Relaxed point defects in Zr3Pt3Sb4 (I-43d)

Each is one defect in a periodic cell, named by the atoms that it adds and removes. Nearby atoms may have rearranged, and its site needn't be the most stable one. Unless it was free, the lattice is the bulk crystal's, which may come from another functional.

One interstitial H atom (HPt6Sb8Zr6, net moment 0.6 μB), relaxed in r2SCAN with the lattice free:
21
Lattice="-4.7651 -4.7052 -4.6924 4.7483 -4.6702 -4.7105 4.7302 -4.7423 4.7645" pbc="T T T"
Zr 0.061 -7.083 -5.895
Sb 0.89 -10.297 -5.504
Pt 2.428 -8.264 -4.702
Pt -2.399 -5.969 -4.606
Sb 3.959 -10.271 -3.806
Sb -3.867 -3.887 -3.825
Zr 4.752 -7.04 -3.556
Sb -1.365 -8.029 -3.282
Sb 1.534 -6.277 -3.151
Zr 1.282 -9.482 -2.282
Pt 5.977 -9.372 -2.264
Zr -1.122 -4.784 -2.31
Pt 3.609 -4.771 -2.334
H 5.948 -7.696 -1.927
Sb 1.557 -3.25 -1.507
Sb -1.499 -1.544 -1.513
Pt -0.02 -7.17 -1.13
Sb 3.847 -8.702 -0.698
Zr 2.418 -5.958 0.023
Zr 7.207 -8.288 0.118
Pt 4.796 -7.089 1.225
